Relaxed structures from a DFT study of these cases:
- an O vacancy near the interface of amorphous HfO2 on amorphous In3GaZn2O8
- an O vacancy with added N near the interface of amorphous HfO2 on amorphous In3GaZn2O8

They can include metastable forms and reference structures, such as a clean host or a free molecule. Learned potentials proposed many of the starting structures, and made any amorphous part.

A periodic cell (Ga10Hf40In30NO159Zn20, charge +4, net moment 1 μB), relaxed in r2SCAN:
260
Lattice="11 0 0 0 11 0 0 0 26.6804" pbc="T T T"
In 1.758 9.246 0.309
O 4.393 5.704 0.37
O 5.121 10.957 0.513
Ga 0.865 4.077 0.75
O 3.507 8.234 0.759
O 10.543 5.387 0.93
In 9.648 1.825 0.966
Zn 5.125 1.844 1.057
O 0.441 7.775 1.153
O 7.017 5.277 1.463
Zn 6.948 7.377 1.453
O 7.462 9.638 1.505
O 8.895 7.339 1.616
In 9.664 9.391 1.831
O 0.603 2.604 1.906
O 0.751 10.192 1.949
O 1.973 5.018 2.019
In 4.895 9.483 1.993
In 1.895 0.943 2.053
In 3.701 6.471 2.15
Zn 7.267 0.385 2.309
In 8.915 5.262 2.338
O 3.604 2.148 2.366
Ga 0.778 6.442 2.423
O 9.279 0.404 2.507
O 6.416 2.231 2.541
Zn 5.953 4.093 2.512
O 9.162 3.193 2.74
O 5.429 7.587 2.791
O 3.184 10.399 2.971
Zn 3.052 3.751 3.292
O 2.165 7.294 3.35
O 4.614 4.989 3.531
O 5.851 10.671 3.569
O 10.571 5.873 3.688
Zn 4.361 0.893 3.755
In 1.622 9.219 3.763
Zn 7.823 2.37 3.924
In 0.005 3.414 3.933
O 10.346 9.088 3.925
O 0.762 1.288 4.229
O 7.961 5.652 4.224
In 10.048 0.125 4.551
In 5.847 6.594 4.666
In 9.327 7.375 4.691
O 1.885 3.78 4.843
O 8.103 0.669 4.968
O 7.366 8.084 4.957
In 6.722 9.942 5.342
O 3.632 1.421 5.406
O 7.137 3.077 5.603
O 9.842 3.656 5.635
Ga 8.156 4.648 5.804
O 3.945 6.902 5.776
O 1.949 9.193 5.828
In 2.657 5.268 6.096
In 1.664 1.493 6.155
O 6.382 5.457 6.31
O 4.832 9.714 6.415
O 10.835 0.161 6.557
Zn 5.513 3.547 6.572
O 10.01 8.035 6.555
Ga 3.464 8.458 6.597
Ga 4.33 0.461 6.812
In 7.707 1.468 6.946
Zn 0.412 9.292 6.985
O 7.526 10.401 7.225
O 3.842 4.058 7.259
O 1.015 5.613 7.289
O 5.641 1.595 7.391
O 8.886 5.391 7.408
In 10.617 4.051 7.63
O 2.786 0.457 7.79
Ga 9.277 7.118 7.907
O 0.934 2.401 7.96
O 9.167 2.358 8.074
Zn 6.649 6.041 8.085
O 2.975 8.159 8.437
In 10.468 0.706 8.572
O 6.512 4.079 8.672
O 7.677 7.595 8.73
Zn 1.481 6.673 8.822
In 7.019 9.637 9.031
O 0.589 9.773 8.961
In 4.521 4.444 9.212
O 10.54 7.114 9.312
Zn 5.451 1.406 9.372
Zn 2.175 2.234 9.414
In 2.756 10.1 9.391
O 5 10.481 9.579
In 8.155 3.39 9.716
O 5.441 6.444 9.663
O 9.029 10.129 9.692
O 7.302 1.404 9.786
O 10.12 4.306 9.83
O 2.838 5.476 9.761
O 4.061 2.564 9.952
Ga 10.348 8.866 10.149
In 3.767 7.355 10.44
O 10.424 1.269 10.58
O 2.344 0.659 10.702
Ga 9.817 5.917 10.795
In 6.964 7.078 11.047
O 1.658 7.198 11.05
O 7.979 5.258 11.13
O 6.637 9.135 11.107
In 8.494 0.596 11.227
O 1.634 3.12 11.297
O 9.121 7.656 11.272
O 3.459 9.193 11.417
Ga 5.116 10.168 11.529
Zn 0.773 0.289 11.689
In 2.024 5.126 11.695
O 10.967 9.516 11.846
In 10.678 2.997 11.876
In 3.571 2.03 11.979
O 8.611 2.69 11.95
O 5.489 0.951 12.253
O 3.828 4.118 12.322
O 10.816 5.28 12.28
O 5.117 6.803 12.402
Zn 7.689 4.121 12.675
In 1.507 8.338 12.747
In 9.132 8.776 13.033
O 8.249 10.735 13.102
O 0.068 1.198 13.268
Ga 4.824 5.219 13.297
O 5.273 9.811 13.501
O 2.871 0.764 13.559
O 2.131 6.309 13.622
O 7.596 7.612 13.791
O 6.377 4.388 13.886
Zn 5.735 7.985 13.859
O 10.691 7.756 13.957
Hf 6.249 0.461 14.21
O 0.367 3.716 14.171
Hf 0.114 5.866 14.312
Zn 9.563 0.574 14.487
Zn 3.626 10.11 14.5
O 2.274 8.734 14.672
Hf 1.455 1.166 14.865
O 5.178 2.003 15.1
N 0.026 2.844 15.115
O 4.241 5.323 15.099
O 9.703 2.627 15.169
O 9.428 5.499 15.346
Zn 7.928 6.77 15.435
Hf 3.018 6.935 15.449
O 7.872 0.424 15.493
O 0.155 10.74 15.53
O 4.815 7.967 15.603
Hf 5.669 3.924 15.817
O 1.265 5.986 16.038
O 5.389 10.667 15.963
O 2.438 2.444 16.128
O 2.708 10.911 16.19
O 7.319 2.83 16.468
O 6.954 5.369 16.491
Hf 8.931 4.019 16.663
Hf 4.205 1.248 16.843
Hf 1.194 9.606 16.839
O 7.559 7.944 17.002
Hf 5.701 8.96 17.158
O 2.431 7.887 17.339
Hf 7.743 1.001 17.401
O 4.52 3.427 17.371
O 10.66 8.173 17.427
O 0.001 4.213 17.557
Hf 1.907 3.337 17.841
O 9.391 10.733 17.772
Hf 0.765 6.493 17.977
O 5.832 1.262 18.238
O 9.199 2.225 18.175
O 8.622 4.877 18.361
Hf 6.947 6.119 18.435
O 5.225 7.409 18.393
Hf 8.919 8.824 18.393
O 7.099 10.044 18.432
O 4.38 9.92 18.46
O 1.196 10.623 18.522
O 3.231 1.867 18.64
O 2.175 5.12 18.79
O 0.785 2.158 19.04
Hf 10.423 0.584 19.303
O 5.923 4.803 19.352
Hf 5.144 2.996 19.463
Hf 10.069 3.724 19.51
Hf 3.595 8.171 19.477
O 10.671 5.868 19.621
O 8.244 7.251 19.552
O 1.484 7.656 19.733
O 9.991 9.443 20.009
Hf 5.842 10.711 20.029
Hf 2.451 0.676 20.131
O 6.787 2.389 20.416
O 4.458 1.045 20.694
O 9.774 1.963 20.708
O 3.613 6.566 20.719
O 2.654 9.708 20.749
O 8.721 4.498 20.804
Hf 1.54 5.726 20.802
O 5.021 9.042 20.872
O 0.574 0.186 21.03
O 0.506 3.949 21.068
O 4.262 3.686 21.168
Hf 9.263 6.366 21.24
Hf 0.653 9.066 21.262
O 7.311 10.617 21.32
O 2.251 1.908 21.738
O 0.118 6.97 21.924
Hf 7.451 3.408 21.96
O 7.993 7.643 22.126
Hf 0.256 2.109 22.168
Hf 4.44 5.489 22.296
O 6.448 5.165 22.399
O 2.277 5.623 22.641
Hf 4.121 2.139 22.687
Hf 3.891 9.115 22.653
Hf 8.18 9.557 22.697
O 1.957 8.557 22.848
O 10.204 9.395 22.812
O 4.197 0.017 23.11
O 8.914 5.453 23.131
O 6.181 2.31 23.214
O 8.905 2.628 23.25
O 4.833 7.366 23.277
O 4.06 4.031 23.657
O 0.588 0.667 23.751
O 0.454 3.246 23.836
Hf 7.277 6.6 23.858
Hf 1.368 6.878 23.936
O 7.277 8.666 24.298
O 8.626 10.951 24.25
O 3.213 1.81 24.564
Hf 9.744 4.205 24.56
Hf 7.513 1.711 24.706
Hf 10.496 10.24 24.744
O 6.141 0.189 24.925
O 3.768 9.177 24.868
O 5.758 5.777 25.008
O 10.944 5.899 24.956
O 2.827 6.304 25.119
Hf 4.139 0.104 25.284
Hf 1.193 1.875 25.311
O 0.602 8.502 25.271
O 8.054 3.524 25.475
O 8.4 6.279 25.548
Hf 3.902 4.29 25.637
Hf 4.514 7.37 25.654
Hf 7.279 9.901 26.123
O 10.865 0.545 26.237
O 10.612 3.114 26.204
O 9.296 9.154 26.237
O 5.349 3.09 26.305
O 2.195 3.497 26.291
Zn 6.788 4.689 26.335
Hf 10.04 7.115 26.399
O 2.412 0.296 26.526
O 6.075 8.267 26.595
O 7.94 0.969 26.652

A periodic cell (Ga10Hf40In30NO159Zn20, charge +4, net moment 1 μB), relaxed in HSE06:
260
Lattice="11 0 0 0 11 0 0 0 26.6804" pbc="T T T"
In 1.756 9.239 0.293
O 4.412 5.767 0.353
O 5.115 10.989 0.524
Ga 0.862 4.069 0.744
O 3.515 8.277 0.744
In 9.675 1.811 0.948
O 10.544 5.387 0.91
Zn 5.119 1.855 1.084
O 0.45 7.778 1.136
O 7.063 5.3 1.434
Zn 6.952 7.391 1.431
O 7.48 9.663 1.489
O 8.906 7.357 1.595
In 9.667 9.4 1.803
O 0.642 2.583 1.904
O 1.986 5.059 1.95
O 0.753 10.198 1.935
In 1.938 0.93 1.952
In 4.883 9.513 1.979
In 3.699 6.517 2.114
Zn 7.258 0.389 2.323
In 8.938 5.268 2.328
O 3.607 2.136 2.412
Zn 5.952 4.121 2.43
Ga 0.786 6.449 2.404
O 9.287 0.409 2.483
O 6.464 2.264 2.503
O 9.216 3.208 2.739
O 5.42 7.624 2.767
O 3.158 10.401 2.964
Zn 3.055 3.799 3.227
O 2.166 7.32 3.321
O 4.633 5.032 3.465
O 5.81 10.686 3.577
O 10.559 5.927 3.654
In 1.601 9.224 3.737
Zn 4.278 0.867 3.824
Zn 7.826 2.428 3.894
In 0.027 3.379 3.946
O 10.333 9.103 3.915
O 7.979 5.651 4.219
O 0.707 1.305 4.315
In 10.011 0.123 4.511
In 5.823 6.607 4.614
In 9.298 7.388 4.631
O 1.872 3.94 4.726
O 8.067 0.663 4.899
O 7.346 8.102 4.885
In 6.669 9.921 5.329
O 3.574 1.334 5.505
O 7.11 3.104 5.587
O 9.83 3.675 5.622
Ga 8.139 4.661 5.807
O 3.906 6.931 5.777
O 1.898 9.249 5.82
In 2.618 5.295 6.078
In 1.609 1.204 6.213
O 6.396 5.537 6.266
O 9.999 7.847 6.536
O 4.81 9.709 6.458
O 10.722 0.052 6.56
Zn 5.516 3.609 6.629
Ga 3.408 8.483 6.599
In 7.668 1.44 6.823
Ga 4.352 0.455 6.927
Zn 0.314 9.193 6.965
O 3.808 4.12 7.245
O 7.468 10.398 7.211
O 1.005 5.55 7.341
O 5.662 1.614 7.448
O 8.851 5.212 7.528
In 10.656 3.964 7.566
O 2.776 0.369 7.859
O 0.858 2.273 7.928
Ga 9.238 6.982 7.907
Zn 6.411 6.165 8.044
O 9.06 2.272 8.052
O 2.91 8.154 8.434
O 6.337 4.168 8.539
In 10.354 0.64 8.563
O 7.64 7.562 8.613
Zn 1.43 6.654 8.869
In 6.948 9.514 8.994
O 0.448 9.728 8.961
In 4.395 4.42 9.234
O 10.46 7.072 9.346
Zn 5.554 1.487 9.449
Zn 2.121 2.168 9.39
In 8.096 3.664 9.403
In 2.666 10.033 9.437
O 5.136 10.569 9.573
O 5.396 6.427 9.734
O 8.869 10.169 9.727
O 2.786 5.499 9.825
O 4.001 2.522 9.924
O 10.071 4.258 9.878
Ga 10.197 8.848 10.152
O 7.2 2.014 10.277
In 3.729 7.327 10.526
O 10.312 1.255 10.553
O 2.244 0.615 10.688
Ga 9.76 5.885 10.853
O 7.923 5.146 11.146
O 1.621 7.207 11.099
O 6.532 8.989 11.073
In 8.392 0.7 11.222
O 1.568 3.124 11.177
In 6.867 6.964 11.23
O 9.016 7.599 11.281
O 3.488 9.221 11.324
Ga 5.131 10.155 11.51
Zn 0.675 0.237 11.667
In 1.972 5.084 11.75
In 10.627 2.98 11.755
O 10.843 9.475 11.836
In 3.487 1.988 11.952
O 5.406 0.916 12.261
O 3.775 4.066 12.271
O 10.769 5.206 12.314
O 4.996 6.746 12.459
Zn 7.584 3.865 12.581
O 8.792 2.454 12.652
In 1.311 8.267 12.803
In 8.996 8.781 13.033
O 8.094 10.679 12.999
O 0.09 1.184 13.225
Ga 4.745 5.123 13.315
O 2.804 0.753 13.532
O 5.241 9.802 13.539
O 2.025 6.263 13.624
O 7.495 7.521 13.722
O 6.305 4.296 13.837
Zn 5.649 7.965 13.896
O 10.529 7.72 13.954
Zn 9.402 1.06 14.112
O 1.296 3.319 14.088
Hf 6.256 0.456 14.199
Hf 0.027 5.849 14.339
Zn 3.526 10.106 14.372
N 0.127 3.635 14.541
O 2.237 8.677 14.619
Hf 1.418 1.218 14.856
O 5.178 1.96 15.135
O 4.17 5.273 15.09
O 7.997 0.64 15.337
O 10.591 2.662 15.336
O 9.313 5.41 15.317
Zn 7.837 6.693 15.413
Hf 2.992 6.91 15.443
O 4.765 7.978 15.636
O 0.288 10.74 15.573
Hf 5.699 3.928 15.831
O 1.19 6.042 16.026
O 5.694 10.706 16.065
O 2.877 10.835 16.142
O 2.398 2.332 16.265
O 7.442 2.918 16.417
O 6.663 5.537 16.498
Hf 9.207 3.866 16.634
Hf 1.284 9.633 16.831
Hf 4.263 1.199 16.874
O 7.615 7.972 16.955
Hf 5.749 8.937 17.164
Hf 7.772 0.97 17.3
O 2.482 7.834 17.339
O 4.53 3.392 17.371
O 10.731 8.199 17.441
O 0.125 4.186 17.612
O 9.395 10.739 17.745
Hf 2.026 3.314 17.926
Hf 0.816 6.516 17.987
O 9.284 2.191 18.109
O 8.703 4.893 18.174
O 5.926 1.287 18.259
Hf 6.988 6.09 18.42
Hf 8.963 8.82 18.362
O 7.142 10.023 18.448
O 5.305 7.433 18.465
O 4.427 9.933 18.456
O 1.254 10.659 18.518
O 3.33 1.847 18.699
O 2.229 5.155 18.82
O 0.871 2.155 19.109
Hf 10.468 0.578 19.271
O 5.984 4.773 19.339
Hf 5.208 2.977 19.488
Hf 10.121 3.73 19.507
O 8.314 7.246 19.523
Hf 3.657 8.177 19.494
O 10.71 5.872 19.618
O 1.523 7.67 19.745
O 10.037 9.476 19.978
Hf 5.894 10.715 20.024
Hf 2.487 0.683 20.156
O 6.827 2.403 20.478
O 4.511 1.04 20.727
O 9.812 1.975 20.671
O 8.694 4.524 20.69
O 3.638 6.585 20.747
Hf 1.571 5.746 20.8
O 2.686 9.712 20.761
O 5.05 9.058 20.884
O 0.602 0.194 21.029
O 0.504 3.973 21.08
O 4.301 3.692 21.182
Hf 9.295 6.359 21.201
Hf 0.681 9.077 21.247
O 7.344 10.607 21.327
O 2.284 1.919 21.757
O 0.141 6.977 21.917
Hf 7.504 3.457 21.978
Hf 0.28 2.112 22.147
O 8.044 7.626 22.121
Hf 4.45 5.49 22.311
O 6.458 5.195 22.394
O 2.295 5.619 22.643
Hf 3.909 9.131 22.649
Hf 4.163 2.147 22.692
Hf 8.21 9.541 22.685
O 1.975 8.565 22.844
O 10.231 9.396 22.801
O 4.228 0.027 23.125
O 8.908 5.377 23.068
O 6.226 2.341 23.227
O 8.951 2.614 23.236
O 4.839 7.382 23.285
O 0.603 0.672 23.735
O 4.086 4.032 23.677
O 0.468 3.243 23.832
Hf 7.301 6.593 23.834
Hf 1.389 6.888 23.916
O 8.651 10.928 24.238
O 7.303 8.656 24.284
O 3.233 1.805 24.572
Hf 9.761 4.215 24.554
Hf 7.565 1.699 24.672
Hf 10.527 10.241 24.723
O 6.167 0.203 24.935
O 10.964 5.907 24.932
O 3.777 9.193 24.857
O 5.785 5.804 24.999
O 2.849 6.32 25.11
Hf 4.163 0.109 25.281
Hf 1.209 1.89 25.281
O 0.62 8.505 25.265
O 8.061 3.519 25.437
O 8.451 6.253 25.493
Hf 3.888 4.339 25.645
Hf 4.542 7.396 25.628
Hf 7.317 9.909 26.105
O 10.895 0.551 26.213
O 10.619 3.112 26.203
O 9.325 9.155 26.226
O 2.196 3.501 26.282
Zn 6.798 4.681 26.311
O 5.312 3.179 26.403
Hf 10.058 7.113 26.386
O 2.426 0.284 26.527
O 7.989 0.971 26.618
O 6.088 8.302 26.581

A periodic cell (Ga10Hf40In30NO159Zn20, charge +4, net moment 1 μB), relaxed in HSE06:
260
Lattice="11 0 0 0 11 0 0 0 26.6804" pbc="T T T"
In 1.754 9.238 0.285
O 4.416 5.762 0.353
O 5.105 10.991 0.526
Ga 0.872 4.065 0.74
O 3.513 8.277 0.745
In 9.685 1.809 0.947
O 10.555 5.386 0.919
Zn 5.121 1.857 1.083
O 0.453 7.783 1.144
O 7.065 5.306 1.445
Zn 6.963 7.399 1.426
O 7.479 9.658 1.489
O 8.916 7.362 1.619
In 9.676 9.403 1.803
O 0.655 2.581 1.907
O 1.997 5.061 1.94
O 0.764 10.202 1.935
In 1.952 0.93 1.952
In 4.885 9.52 1.98
In 3.702 6.521 2.11
Zn 7.264 0.392 2.307
In 8.946 5.266 2.327
O 3.62 2.131 2.424
Zn 5.952 4.125 2.436
Ga 0.791 6.444 2.402
O 9.298 0.41 2.479
O 6.478 2.273 2.487
O 9.233 3.211 2.75
O 5.423 7.63 2.759
O 3.166 10.403 2.978
Zn 3.059 3.8 3.214
O 2.17 7.311 3.332
O 4.634 5.04 3.469
O 5.816 10.698 3.574
O 10.572 5.922 3.66
In 1.606 9.221 3.734
Zn 4.276 0.864 3.851
Zn 7.831 2.428 3.879
O 10.347 9.117 3.92
In 0.036 3.387 3.958
O 7.998 5.656 4.217
O 0.732 1.318 4.331
In 10.033 0.141 4.51
In 5.833 6.622 4.6
In 9.307 7.397 4.616
O 1.882 3.957 4.715
O 8.083 0.672 4.881
O 7.354 8.11 4.87
In 6.676 9.928 5.318
O 3.613 1.342 5.547
O 7.127 3.111 5.574
O 9.851 3.674 5.655
Ga 8.158 4.665 5.798
O 3.927 6.976 5.773
O 1.901 9.28 5.82
In 2.634 5.341 6.027
In 1.638 1.213 6.234
O 6.408 5.545 6.243
O 9.999 7.873 6.523
O 4.836 9.731 6.492
O 10.729 0.096 6.576
Zn 5.526 3.616 6.605
Ga 3.415 8.525 6.601
In 7.688 1.443 6.801
Zn 0.3 9.229 6.948
Ga 4.389 0.477 6.991
O 3.81 4.144 7.191
O 7.507 10.399 7.181
O 1.027 5.603 7.299
O 5.701 1.648 7.487
O 8.859 5.237 7.519
In 10.705 4.016 7.582
O 2.793 0.366 7.88
Ga 9.25 7.011 7.9
O 0.876 2.301 7.953
Zn 6.405 6.195 8.004
O 9.015 2.259 8.104
O 2.898 8.184 8.425
O 6.329 4.177 8.505
In 10.375 0.697 8.592
O 7.648 7.574 8.612
Zn 1.437 6.696 8.836
In 6.98 9.548 8.978
O 0.426 9.768 8.96
In 4.373 4.456 9.172
In 8.138 3.776 9.33
O 10.483 7.128 9.328
In 2.578 10.051 9.45
Zn 5.62 1.635 9.5
Zn 2.083 2.232 9.469
O 5.301 10.716 9.59
O 5.377 6.426 9.678
O 8.866 10.247 9.745
O 10.127 4.32 9.82
O 2.761 5.517 9.802
O 3.991 2.583 9.947
Ga 10.186 8.89 10.163
O 7.176 2.303 10.51
In 3.749 7.363 10.495
O 10.331 1.336 10.588
O 2.233 0.653 10.708
Ga 9.772 5.917 10.826
O 6.509 8.953 11.021
O 7.945 5.164 11.086
O 1.678 7.263 11.112
In 8.401 0.788 11.217
In 6.885 6.952 11.159
O 3.535 9.278 11.231
O 1.545 3.138 11.272
O 9.027 7.642 11.258
Ga 5.174 10.189 11.466
Zn 0.661 0.296 11.704
In 1.975 5.126 11.727
O 10.863 9.511 11.834
In 10.619 3.036 11.915
In 3.505 1.988 11.979
Zn 7.334 3.585 12.239
O 5.431 0.939 12.258
O 3.717 4.062 12.346
O 10.786 5.294 12.275
O 5.032 6.734 12.412
O 8.784 2.425 12.686
In 1.323 8.293 12.818
In 9.023 8.803 13.025
O 8.081 10.684 12.953
O 0.118 1.174 13.317
Ga 4.791 5.122 13.277
O 2.838 0.713 13.542
O 5.251 9.78 13.482
O 2.068 6.262 13.632
O 6.32 4.197 13.71
O 7.533 7.557 13.742
Zn 5.675 7.952 13.85
O 10.571 7.732 13.934
Zn 9.341 1.052 14.138
Hf 6.263 0.407 14.188
O 0.387 3.753 14.154
Hf 0.073 5.85 14.341
Zn 3.591 10.072 14.43
O 2.278 8.662 14.626
Hf 1.461 1.079 14.906
O 5.171 1.929 15.08
N 0.202 2.876 15.112
O 4.279 5.295 15.082
O 7.959 0.457 15.368
O 9.931 2.656 15.373
O 9.445 5.515 15.43
Zn 7.916 6.734 15.395
Hf 3.023 6.885 15.436
O 4.798 7.956 15.604
O 0.294 10.644 15.597
Hf 5.721 3.849 15.728
O 1.259 5.962 16.031
O 5.578 10.659 16.019
O 2.488 2.34 16.189
O 2.848 10.815 16.186
O 7.369 2.772 16.388
O 6.976 5.303 16.461
Hf 8.927 3.999 16.68
Hf 4.271 1.211 16.855
Hf 1.285 9.567 16.881
O 7.577 7.893 16.985
Hf 5.726 8.922 17.155
Hf 7.779 0.928 17.319
O 4.644 3.35 17.325
O 2.481 7.799 17.334
O 10.712 8.139 17.447
O 0.012 4.189 17.584
Hf 1.905 3.286 17.847
O 9.409 10.69 17.757
Hf 0.79 6.449 17.976
O 9.177 2.17 18.191
O 5.903 1.227 18.266
O 8.62 4.827 18.389
Hf 6.962 6.08 18.413
O 5.259 7.378 18.405
Hf 8.953 8.781 18.373
O 7.132 9.984 18.42
O 4.414 9.883 18.463
O 1.243 10.615 18.546
O 3.282 1.883 18.668
O 2.195 5.072 18.789
O 0.796 2.117 19.034
Hf 10.435 0.545 19.294
O 5.926 4.791 19.343
Hf 5.185 2.972 19.457
Hf 10.077 3.68 19.512
O 8.269 7.213 19.533
Hf 3.642 8.129 19.489
O 10.696 5.838 19.627
O 1.521 7.622 19.73
O 10.018 9.419 19.992
Hf 5.874 10.682 20.007
Hf 2.483 0.652 20.123
O 6.803 2.403 20.454
O 4.493 1.009 20.693
O 9.811 1.925 20.707
O 3.63 6.525 20.723
O 8.76 4.468 20.827
Hf 1.561 5.694 20.793
O 2.683 9.679 20.751
O 5.044 9.014 20.874
O 0.606 0.162 21.021
O 0.533 3.914 21.055
O 4.309 3.664 21.185
Hf 9.287 6.343 21.22
Hf 0.683 9.043 21.244
O 7.341 10.591 21.296
O 2.285 1.883 21.729
O 0.141 6.949 21.917
Hf 7.454 3.425 21.979
Hf 0.293 2.086 22.145
O 8.03 7.627 22.117
Hf 4.45 5.469 22.306
O 6.463 5.185 22.4
O 2.289 5.599 22.639
Hf 3.906 9.115 22.641
Hf 4.153 2.123 22.68
Hf 8.209 9.541 22.672
O 1.972 8.543 22.841
O 10.23 9.383 22.798
O 4.24 0.009 23.113
O 8.925 5.439 23.129
O 6.204 2.31 23.24
O 8.913 2.623 23.255
O 4.827 7.368 23.278
O 0.613 0.654 23.736
O 4.08 4.013 23.672
O 0.455 3.224 23.828
Hf 7.303 6.6 23.845
Hf 1.383 6.867 23.914
O 8.649 10.93 24.233
O 7.306 8.662 24.279
O 3.225 1.782 24.556
Hf 9.756 4.199 24.552
Hf 7.557 1.701 24.69
Hf 10.522 10.232 24.718
O 6.167 0.192 24.943
O 10.962 5.895 24.948
O 3.769 9.185 24.854
O 5.778 5.795 24.995
O 2.847 6.308 25.108
Hf 4.164 0.099 25.276
Hf 1.211 1.878 25.282
O 0.617 8.495 25.262
O 8.068 3.517 25.467
O 8.425 6.282 25.538
Hf 3.897 4.333 25.64
Hf 4.536 7.39 25.627
Hf 7.322 9.9 26.102
O 10.893 0.544 26.21
O 10.629 3.109 26.208
O 9.329 9.154 26.231
O 2.206 3.489 26.278
Zn 6.804 4.696 26.317
O 5.32 3.168 26.39
Hf 10.06 7.108 26.391
O 2.427 0.283 26.525
O 7.992 0.962 26.627
O 6.088 8.298 26.573
